Relaxed surfaces of ScNi2Si2 (I4/mmm)

Miller indices refer to the conventional cell with roughly a = 3.8 Å, c = 9.5 Å. A slab's termination, or an adsorbate's site, needn't be the most stable one. Unless it was free, the lattice is the bulk crystal's, which may come from another functional.

A (112) slab (8 Ni, 4 Sc and 8 Si atoms), relaxed in RPBE:
20
Lattice="5.4458 0 0 0 5.5474 0 0 0 23.1654" pbc="T T F"
Si 0 3.185 7.395
Ni 1.333 1.51 8.101
Ni 4.113 1.51 8.101
Sc 2.723 4.218 8.176
Si 0 5.237 8.503
Si 2.723 1.854 9.828
Ni 1.353 0.094 10.377
Ni 4.093 0.094 10.377
Sc 0 2.888 10.432
Si 2.723 3.894 10.986
Si 0 0.518 12.179
Sc 2.723 1.524 12.733
Ni 1.37 4.318 12.789
Ni 4.076 4.318 12.789
Si 0 2.558 13.337
Si 2.723 4.723 14.662
Sc 0 0.194 14.989
Ni 1.39 2.902 15.064
Ni 4.056 2.902 15.064
Si 2.723 1.227 15.771

A (112) slab with CO added as an adsorbate (1 C, 8 Ni, 1 O, 4 Sc and 8 Si atoms), relaxed in RPBE with the first 11 atoms held:
22
Lattice="5.4458 0 0 0 5.5474 0 0 0 23.1654" pbc="T T F"
Si 0 3.185 6.145
Ni 1.333 1.51 6.851
Ni 4.113 1.51 6.851
Sc 2.723 4.218 6.926
Si 0 5.237 7.253
Si 2.723 1.854 8.578
Ni 1.353 0.094 9.127
Ni 4.093 0.094 9.127
Sc 0 2.888 9.182
Si 2.723 3.894 9.736
Si 0 0.518 10.929
Sc 2.723 1.53 11.459
Ni 1.365 4.306 11.538
Ni 4.081 4.306 11.538
Si 0 2.55 12.086
Si 2.723 4.749 13.391
Sc 0.001 0.224 13.754
Ni 1.272 3.009 13.976
Ni 4.175 3.009 13.976
Si 2.724 1.304 14.388
C 0 3.512 15.321
O 0.001 3.78 16.476
